Relaxed structures from a DFT study of N2O adsorbed on bare NiSi(010), in the setting Pnma, whose b is the shortest axis

They can include metastable forms and reference structures, such as a clean host or a free molecule. Learned potentials proposed many of the starting structures, and made any amorphous part.

A slab (N2Ni40OSi40), relaxed in r2SCAN+rVV10 with the first 32 atoms held:
83
Lattice="10.1792 0 0 0 11.0949 0 0 0 24" pbc="T T F"
Si 4.181 0.468 5
Si 9.271 0.468 5
Si 1.636 2.305 5
Si 6.726 2.305 5
Ni 5.048 3.819 5
Ni 10.138 3.819 5
Ni 2.503 4.502 5
Ni 7.593 4.502 5
Si 4.181 6.016 5
Si 9.271 6.016 5
Si 1.636 7.853 5
Si 6.726 7.853 5
Ni 5.048 9.367 5
Ni 10.138 9.367 5
Ni 2.503 10.049 5
Ni 7.593 10.049 5
Ni 2.586 1.046 6.674
Ni 7.676 1.046 6.674
Ni 0.041 1.728 6.674
Ni 5.131 1.728 6.674
Si 3.453 3.242 6.674
Si 8.543 3.242 6.674
Si 0.908 5.079 6.674
Si 5.998 5.079 6.674
Ni 2.586 6.593 6.674
Ni 7.676 6.593 6.674
Ni 0.041 7.276 6.674
Ni 5.131 7.276 6.674
Si 3.453 8.79 6.674
Si 8.543 8.79 6.674
Si 0.908 10.627 6.674
Si 5.998 10.627 6.674
Si 9.29 0.352 8.238
Si 6.696 2.41 8.237
Si 4.151 0.38 8.267
Si 1.664 2.388 8.279
Si 9.251 6.026 8.316
Ni 10.142 9.312 8.33
Ni 7.567 9.996 8.334
Ni 5.014 3.882 8.357
Ni 10.127 3.877 8.377
Ni 2.495 4.559 8.369
Ni 7.568 4.555 8.352
Si 4.17 6.097 8.432
Si 1.675 7.793 8.398
Si 6.707 7.808 8.375
Ni 5.033 9.305 8.352
Ni 2.485 9.979 8.403
Ni 7.67 1.052 9.705
Ni 0.049 1.723 9.753
Ni 5.11 1.699 9.806
Ni 2.583 1.041 9.893
Si 8.496 3.152 9.93
Ni 0.022 7.236 9.937
Si 5.974 10.662 9.934
Si 3.43 3.196 9.977
Si 0.86 10.666 10.006
Si 6.055 5.048 10.101
Si 0.908 5.073 10.144
Ni 7.686 6.646 10.081
Si 3.529 8.78 10.12
Si 8.589 8.876 10.07
Ni 5.171 7.215 10.244
Ni 2.551 6.635 10.258
Ni 5.053 3.579 11.503
Ni 10.056 3.577 11.502
Ni 2.478 10.149 11.513
Ni 7.552 10.39 11.494
Si 4.286 0.517 11.611
Si 9.309 0.751 11.597
Si 6.747 1.961 11.619
Si 1.669 2.178 11.636
Ni 7.505 4.184 11.59
Ni 2.443 4.329 11.591
Si 9.15 5.705 11.597
Ni 5.114 9.47 11.59
Si 4.201 5.69 11.657
Ni 10.022 9.633 11.687
Si 1.516 8.064 11.773
Si 6.982 8.128 11.787
N 10.154 7.986 12.677
N 9.26 7.053 12.88
O 7.921 7.586 13.13

A slab (N2Ni40OSi40), relaxed in r2SCAN+rVV10 with the first 32 atoms held:
83
Lattice="10.1792 0 0 0 11.0949 0 0 0 24" pbc="T T F"
Si 4.181 0.468 5
Si 9.271 0.468 5
Si 1.636 2.305 5
Si 6.726 2.305 5
Ni 5.048 3.819 5
Ni 10.138 3.819 5
Ni 2.503 4.502 5
Ni 7.593 4.502 5
Si 4.181 6.016 5
Si 9.271 6.016 5
Si 1.636 7.853 5
Si 6.726 7.853 5
Ni 5.048 9.367 5
Ni 10.138 9.367 5
Ni 2.503 10.049 5
Ni 7.593 10.049 5
Ni 2.586 1.046 6.674
Ni 7.676 1.046 6.674
Ni 0.041 1.728 6.674
Ni 5.131 1.728 6.674
Si 3.453 3.242 6.674
Si 8.543 3.242 6.674
Si 0.908 5.079 6.674
Si 5.998 5.079 6.674
Ni 2.586 6.593 6.674
Ni 7.676 6.593 6.674
Ni 0.041 7.276 6.674
Ni 5.131 7.276 6.674
Si 3.453 8.79 6.674
Si 8.543 8.79 6.674
Si 0.908 10.627 6.674
Si 5.998 10.627 6.674
Si 1.609 2.336 8.29
Ni 10.106 3.782 8.343
Ni 2.497 4.491 8.336
Si 9.224 5.936 8.258
Si 4.206 5.971 8.299
Si 1.657 7.933 8.266
Si 6.694 7.907 8.302
Ni 10.124 9.4 8.334
Ni 2.509 10.082 8.335
Si 4.222 0.498 8.367
Si 9.272 0.498 8.382
Si 6.721 2.231 8.419
Ni 5.052 3.784 8.358
Ni 7.565 4.445 8.37
Ni 5.018 9.413 8.401
Ni 7.581 10.098 8.351
Ni 0.032 7.25 9.748
Ni 2.595 6.596 9.827
Ni 2.588 1.112 9.873
Si 0.884 5.139 9.937
Ni 7.651 6.623 9.91
Si 8.51 8.75 9.937
Si 5.982 5.121 9.998
Ni 5.099 7.298 9.953
Ni 0.088 1.648 10.106
Si 8.612 3.215 10.078
Si 3.468 3.277 10.06
Si 3.343 8.76 10.069
Si 1.009 10.527 10.059
Si 6.049 10.63 10.099
Ni 7.723 1.066 10.198
Ni 5.098 1.685 10.177
Ni 10.097 9.063 11.442
Ni 10.126 3.97 11.549
Ni 7.619 4.636 11.488
Ni 2.452 4.688 11.51
Ni 4.944 9.353 11.543
Si 3.932 0.323 11.641
Si 1.67 2.532 11.617
Si 6.743 2.549 11.631
Ni 5.002 3.919 11.566
Si 4.243 6.052 11.649
Si 9.365 6.15 11.595
Si 6.726 7.889 11.606
Ni 7.629 9.966 11.573
Si 9.508 0.154 11.748
Si 1.562 7.487 11.675
Ni 2.305 9.708 11.83
N 2.452 1.14 12.528
N 1.685 0.148 12.953
O 0.342 0.601 13.098

A slab (N2Ni40OSi40), relaxed in r2SCAN+rVV10 with the first 32 atoms held:
83
Lattice="10.1792 0 0 0 11.0949 0 0 0 24" pbc="T T F"
Si 4.181 0.468 5
Si 9.271 0.468 5
Si 1.636 2.305 5
Si 6.726 2.305 5
Ni 5.048 3.819 5
Ni 10.138 3.819 5
Ni 2.503 4.502 5
Ni 7.593 4.502 5
Si 4.181 6.016 5
Si 9.271 6.016 5
Si 1.636 7.853 5
Si 6.726 7.853 5
Ni 5.048 9.367 5
Ni 10.138 9.367 5
Ni 2.503 10.049 5
Ni 7.593 10.049 5
Ni 2.586 1.046 6.674
Ni 7.676 1.046 6.674
Ni 0.041 1.728 6.674
Ni 5.131 1.728 6.674
Si 3.453 3.242 6.674
Si 8.543 3.242 6.674
Si 0.908 5.079 6.674
Si 5.998 5.079 6.674
Ni 2.586 6.593 6.674
Ni 7.676 6.593 6.674
Ni 0.041 7.276 6.674
Ni 5.131 7.276 6.674
Si 3.453 8.79 6.674
Si 8.543 8.79 6.674
Si 0.908 10.627 6.674
Si 5.998 10.627 6.674
Si 4.17 5.844 8.197
Si 9.273 5.842 8.195
Si 1.637 8.02 8.185
Si 6.725 8.023 8.194
Ni 10.107 9.466 8.35
Ni 2.492 10.132 8.348
Si 4.175 0.562 8.406
Si 9.263 0.572 8.425
Si 1.614 2.221 8.402
Si 6.718 2.21 8.424
Ni 5.026 3.722 8.384
Ni 10.119 3.727 8.357
Ni 2.451 4.399 8.379
Ni 7.571 4.396 8.382
Ni 5.018 9.471 8.371
Ni 7.576 10.15 8.367
Ni 2.562 6.607 9.613
Ni 7.677 6.619 9.623
Ni 0.04 7.255 9.607
Ni 5.124 7.264 9.626
Si 5.968 5.173 9.905
Si 3.407 8.699 9.917
Si 8.521 8.719 9.91
Si 0.843 5.126 9.983
Ni 2.56 1.079 10.126
Ni 7.659 1.107 10.235
Ni 0.041 1.665 10.242
Ni 5.078 1.685 10.233
Si 3.413 3.293 10.187
Si 8.693 3.347 10.219
Si 0.962 10.547 10.154
Si 6.062 10.563 10.175
Si 6.678 2.787 11.521
Ni 2.468 4.947 11.515
Ni 7.567 4.947 11.481
Ni 10.112 8.915 11.51
Ni 5.015 8.951 11.495
Si 4.106 0.027 11.575
Si 9.258 0.012 11.616
Ni 4.956 4.17 11.566
Si 4.267 6.404 11.578
Si 9.353 6.458 11.558
Si 1.734 7.429 11.594
Si 6.811 7.466 11.584
Ni 2.425 9.668 11.619
Ni 7.541 9.687 11.615
Ni 10.109 4.22 11.834
Si 1.635 2.625 11.863
O 2.081 1.846 13.129
N 9.738 3.81 13.62
N 9.515 3.583 14.676

A slab (N2Ni40OSi40), relaxed in rev-vdW-DF2 with the first 32 atoms held:
83
Lattice="10.2708 0 0 0 11.1947 0 0 0 24.216" pbc="T T F"
Si 4.219 0.472 5.045
Si 9.354 0.472 5.045
Si 1.651 2.326 5.045
Si 6.787 2.326 5.045
Ni 5.093 3.853 5.045
Ni 10.229 3.853 5.045
Ni 2.526 4.543 5.045
Ni 7.661 4.543 5.045
Si 4.219 6.07 5.045
Si 9.354 6.07 5.045
Si 1.651 7.924 5.045
Si 6.787 7.924 5.045
Ni 5.093 9.451 5.045
Ni 10.229 9.451 5.045
Ni 2.526 10.139 5.045
Ni 7.661 10.139 5.045
Ni 2.609 1.055 6.734
Ni 7.745 1.055 6.734
Ni 0.041 1.744 6.734
Ni 5.177 1.744 6.734
Si 3.484 3.271 6.734
Si 8.62 3.271 6.734
Si 0.916 5.125 6.734
Si 6.052 5.125 6.734
Ni 2.609 6.652 6.734
Ni 7.745 6.652 6.734
Ni 0.041 7.341 6.734
Ni 5.177 7.341 6.734
Si 3.484 8.869 6.734
Si 8.62 8.869 6.734
Si 0.916 10.723 6.734
Si 6.052 10.723 6.734
Si 9.36 0.381 8.331
Si 6.74 2.404 8.331
Si 4.175 0.411 8.357
Si 1.664 2.384 8.37
Ni 5.057 3.906 8.423
Ni 10.218 3.904 8.45
Ni 2.516 4.585 8.433
Ni 7.633 4.583 8.419
Si 9.321 6.073 8.383
Si 6.757 7.885 8.441
Ni 5.078 9.402 8.412
Ni 10.23 9.41 8.393
Ni 7.635 10.093 8.408
Si 4.192 6.142 8.492
Si 1.678 7.875 8.459
Ni 2.506 10.08 8.466
Ni 7.728 1.062 9.841
Ni 0.045 1.736 9.89
Ni 5.147 1.706 9.946
Ni 2.6 1.051 10.025
Si 8.58 3.188 10.016
Ni 0.028 7.305 10.003
Si 6.026 10.745 10.025
Si 3.472 3.236 10.071
Si 8.671 8.934 10.138
Si 0.876 10.751 10.093
Si 0.934 5.13 10.203
Si 6.098 5.101 10.161
Ni 7.75 6.704 10.154
Si 3.57 8.864 10.174
Ni 2.582 6.7 10.313
Ni 5.214 7.279 10.296
Ni 5.094 3.672 11.609
Ni 10.152 3.671 11.586
Ni 2.487 10.18 11.613
Ni 7.62 10.402 11.573
Si 4.286 0.454 11.722
Si 9.361 0.69 11.707
Si 6.799 2.07 11.729
Si 1.669 2.256 11.746
Ni 7.573 4.272 11.663
Ni 2.475 4.407 11.684
Si 9.234 5.783 11.672
Ni 5.159 9.514 11.685
Si 4.238 5.796 11.776
Ni 10.117 9.682 11.771
Si 1.525 8.086 11.876
Si 7.035 8.159 11.883
N 10.236 8.04 12.787
N 9.336 7.111 12.986
O 7.984 7.644 13.25

A slab (N2Ni40OSi40), relaxed in vdW-DF2 with the first 32 atoms held:
83
Lattice="10.5823 0 0 0 11.5342 0 0 0 24.9504" pbc="T T F"
Si 4.347 0.486 5.198
Si 9.638 0.486 5.198
Si 1.701 2.396 5.198
Si 6.992 2.396 5.198
Ni 5.248 3.97 5.198
Ni 10.54 3.97 5.198
Ni 2.602 4.68 5.198
Ni 7.894 4.68 5.198
Si 4.347 6.254 5.198
Si 9.638 6.254 5.198
Si 1.701 8.164 5.198
Si 6.992 8.164 5.198
Ni 5.248 9.738 5.198
Ni 10.54 9.738 5.198
Ni 2.602 10.447 5.198
Ni 7.894 10.447 5.198
Ni 2.688 1.087 6.938
Ni 7.98 1.087 6.938
Ni 0.043 1.796 6.938
Ni 5.334 1.796 6.938
Si 3.59 3.37 6.938
Si 8.881 3.37 6.938
Si 0.944 5.28 6.938
Si 6.236 5.28 6.938
Ni 2.688 6.854 6.938
Ni 7.98 6.854 6.938
Ni 0.043 7.564 6.938
Ni 5.334 7.564 6.938
Si 3.59 9.138 6.938
Si 8.881 9.138 6.938
Si 0.944 11.048 6.938
Si 6.236 11.048 6.938
Si 4.262 0.467 8.641
Si 9.611 0.451 8.637
Si 6.955 2.435 8.626
Ni 2.612 4.661 8.643
Ni 7.907 4.653 8.637
Si 6.927 8.229 8.576
Si 1.686 2.414 8.663
Ni 5.241 4.005 8.659
Ni 10.548 4 8.676
Si 4.345 6.246 8.677
Si 9.664 6.229 8.652
Si 1.634 8.172 8.652
Ni 5.234 9.768 8.665
Ni 10.547 9.772 8.655
Ni 2.592 10.391 8.701
Ni 7.903 10.414 8.697
Ni 7.962 6.905 10.141
Ni 7.944 1.142 10.32
Ni 0.008 1.77 10.332
Ni 5.261 1.762 10.311
Ni 2.676 6.898 10.33
Si 3.558 3.341 10.394
Si 8.886 3.312 10.361
Si 1.012 5.286 10.38
Si 6.29 5.302 10.377
Si 3.686 9.079 10.416
Si 9.019 9.113 10.429
Si 6.219 11.125 10.364
Ni 2.619 1.163 10.463
Ni 0.005 7.445 10.548
Ni 5.367 7.472 10.514
Si 0.932 11.06 10.477
Ni 7.891 10.484 11.811
Ni 5.21 3.972 11.881
Ni 7.785 4.463 11.935
Ni 5.317 9.75 11.947
Ni 2.645 10.422 11.903
Si 9.605 0.473 12.046
Ni 10.407 4.15 11.951
Ni 2.554 4.658 11.968
Si 1.757 8.297 11.991
Si 4.407 0.37 12.075
Si 6.84 2.33 12.126
Si 1.54 2.571 12.131
Si 4.326 6.11 12.124
Si 7.144 8.277 12.064
Si 9.187 6.296 12.16
Ni 10.547 9.829 12.217
O 8.106 7.278 13.088
N 10.207 9.422 14.128
N 10.024 9.297 15.216

A slab (N2Ni40OSi40), relaxed in rev-vdW-DF2 with the first 32 atoms held:
83
Lattice="10.2708 0 0 0 11.1947 0 0 0 24.216" pbc="T T F"
Si 4.219 0.472 5.045
Si 9.354 0.472 5.045
Si 1.651 2.326 5.045
Si 6.787 2.326 5.045
Ni 5.093 3.853 5.045
Ni 10.229 3.853 5.045
Ni 2.526 4.543 5.045
Ni 7.661 4.543 5.045
Si 4.219 6.07 5.045
Si 9.354 6.07 5.045
Si 1.651 7.924 5.045
Si 6.787 7.924 5.045
Ni 5.093 9.451 5.045
Ni 10.229 9.451 5.045
Ni 2.526 10.139 5.045
Ni 7.661 10.139 5.045
Ni 2.609 1.055 6.734
Ni 7.745 1.055 6.734
Ni 0.041 1.744 6.734
Ni 5.177 1.744 6.734
Si 3.484 3.271 6.734
Si 8.62 3.271 6.734
Si 0.916 5.125 6.734
Si 6.052 5.125 6.734
Ni 2.609 6.652 6.734
Ni 7.745 6.652 6.734
Ni 0.041 7.341 6.734
Ni 5.177 7.341 6.734
Si 3.484 8.869 6.734
Si 8.62 8.869 6.734
Si 0.916 10.723 6.734
Si 6.052 10.723 6.734
Si 1.583 7.98 8.33
Si 4.23 0.438 8.372
Si 9.287 0.439 8.367
Si 1.638 2.384 8.361
Si 6.766 2.354 8.41
Ni 2.516 4.552 8.391
Ni 7.651 4.569 8.41
Si 4.249 6.058 8.397
Si 6.755 7.879 8.45
Ni 5.097 9.438 8.419
Ni 10.178 9.436 8.415
Ni 2.51 10.14 8.383
Ni 7.64 10.097 8.446
Ni 5.056 3.869 8.464
Ni 10.223 3.894 8.452
Si 9.372 6.087 8.46
Ni 2.605 1.046 9.922
Ni 0.012 1.719 9.932
Ni 2.609 6.739 9.852
Ni 5.132 1.757 10.042
Si 0.902 10.745 10.03
Ni 7.734 1.102 10.103
Si 8.597 3.264 10.071
Si 6.049 5.132 10.141
Ni 7.745 6.647 10.149
Si 3.498 8.911 10.094
Si 6.071 10.764 10.093
Si 3.358 3.227 10.16
Ni 0.116 7.25 10.232
Ni 5.112 7.273 10.19
Si 8.698 8.813 10.158
Si 1.175 5.03 10.258
Ni 10.228 3.683 11.573
Ni 4.942 3.916 11.639
Ni 0.02 9.468 11.648
Ni 5.051 9.526 11.619
Ni 7.697 10.183 11.604
Ni 2.478 10.288 11.607
Si 9.482 0.437 11.743
Si 4.268 0.471 11.739
Si 6.682 2.403 11.726
Ni 7.582 4.487 11.668
Si 9.392 5.801 11.66
Si 3.692 5.969 11.747
Si 6.763 8.09 11.675
Si 1.488 1.835 11.808
Si 1.828 8.034 11.764
Ni 2.418 3.994 12.088
O 2.793 7.028 12.755
N 2.1 4.345 13.887
N 1.906 4.506 14.972

A slab (N2Ni40OSi40), relaxed in vdW-DF2 with the first 32 atoms held:
83
Lattice="10.5823 0 0 0 11.5342 0 0 0 24.9504" pbc="T T F"
Si 4.347 0.486 5.198
Si 9.638 0.486 5.198
Si 1.701 2.396 5.198
Si 6.992 2.396 5.198
Ni 5.248 3.97 5.198
Ni 10.54 3.97 5.198
Ni 2.602 4.68 5.198
Ni 7.894 4.68 5.198
Si 4.347 6.254 5.198
Si 9.638 6.254 5.198
Si 1.701 8.164 5.198
Si 6.992 8.164 5.198
Ni 5.248 9.738 5.198
Ni 10.54 9.738 5.198
Ni 2.602 10.447 5.198
Ni 7.894 10.447 5.198
Ni 2.688 1.087 6.938
Ni 7.98 1.087 6.938
Ni 0.043 1.796 6.938
Ni 5.334 1.796 6.938
Si 3.59 3.37 6.938
Si 8.881 3.37 6.938
Si 0.944 5.28 6.938
Si 6.236 5.28 6.938
Ni 2.688 6.854 6.938
Ni 7.98 6.854 6.938
Ni 0.043 7.564 6.938
Ni 5.334 7.564 6.938
Si 3.59 9.138 6.938
Si 8.881 9.138 6.938
Si 0.944 11.048 6.938
Si 6.236 11.048 6.938
Si 9.55 0.44 8.595
Ni 2.602 4.638 8.648
Ni 7.897 4.665 8.643
Si 4.362 6.199 8.612
Si 1.632 8.233 8.56
Si 4.297 0.485 8.659
Si 1.691 2.43 8.651
Si 6.954 2.414 8.675
Ni 5.233 3.988 8.705
Ni 10.547 4.015 8.697
Si 9.645 6.227 8.666
Si 6.943 8.16 8.654
Ni 5.268 9.794 8.671
Ni 10.514 9.761 8.658
Ni 2.602 10.429 8.668
Ni 7.889 10.385 8.692
Ni 2.693 6.932 10.104
Ni 10.552 1.761 10.183
Ni 2.638 1.121 10.407
Ni 5.261 1.787 10.405
Si 8.852 3.347 10.358
Si 6.247 5.321 10.383
Ni 7.974 6.867 10.368
Ni 5.327 7.482 10.36
Si 8.98 9.014 10.418
Si 3.621 9.061 10.35
Si 0.912 11.113 10.352
Si 6.291 11.129 10.398
Ni 7.945 1.181 10.457
Si 3.465 3.309 10.454
Ni 0.096 7.401 10.502
Si 1.325 5.163 10.608
Ni 10.515 3.899 11.831
Ni 5.248 9.746 11.83
Ni 2.569 10.432 11.822
Ni 5.056 4.147 11.914
Ni 7.812 4.666 11.928
Ni 0.018 9.708 11.907
Ni 7.971 10.422 11.861
Si 4.344 0.316 12.011
Si 9.642 6.015 12.006
Si 6.984 8.309 11.979
Si 9.764 0.366 12.126
Si 6.832 2.604 12.069
Si 3.525 6.017 12.099
Si 1.83 8.227 12.066
Si 1.163 1.895 12.255
Ni 2.469 3.934 12.493
O 2.723 7.165 13.09
N 2.355 4.131 14.416
N 2.304 4.244 15.522
